Relaxed crystal structures

Si3As4 (P-43m), relaxed in r2SCAN:
{"group": "P-43m", "cell": {"a": 5.333}, "sites": [["Si", "3c", 0, 0.5, 0.5], ["As", "4e", 0.2241, 0.2241, 0.2241]]}

ZnAs (Pbca), relaxed in r2SCAN:
{"group": "Pbca", "cell": {"a": 5.679, "b": 7.238, "c": 7.564}, "sites": [["Zn", "8c", 0.0363, 0.1151, 0.1334], ["As", "8c", 0.1367, 0.574, 0.8989]]}

ZnAs2 (P21/c), relaxed in r2SCAN:
{"group": "P2_1/c", "cell": {"a": 9.266, "b": 7.694, "c": 8.026, "beta": 102.51}, "sites": [["Zn", "4e", 0.0814, 0.2492, 0.3942], ["Zn", "4e", 0.3885, 0.5997, 0.2234], ["As", "4e", 0.0669, 0.743, 0.8927], ["As", "4e", 0.2371, 0.5131, 0.4329], ["As", "4e", 0.2441, 0.5074, 0.9362], ["As", "4e", 0.3855, 0.5764, 0.719]]}
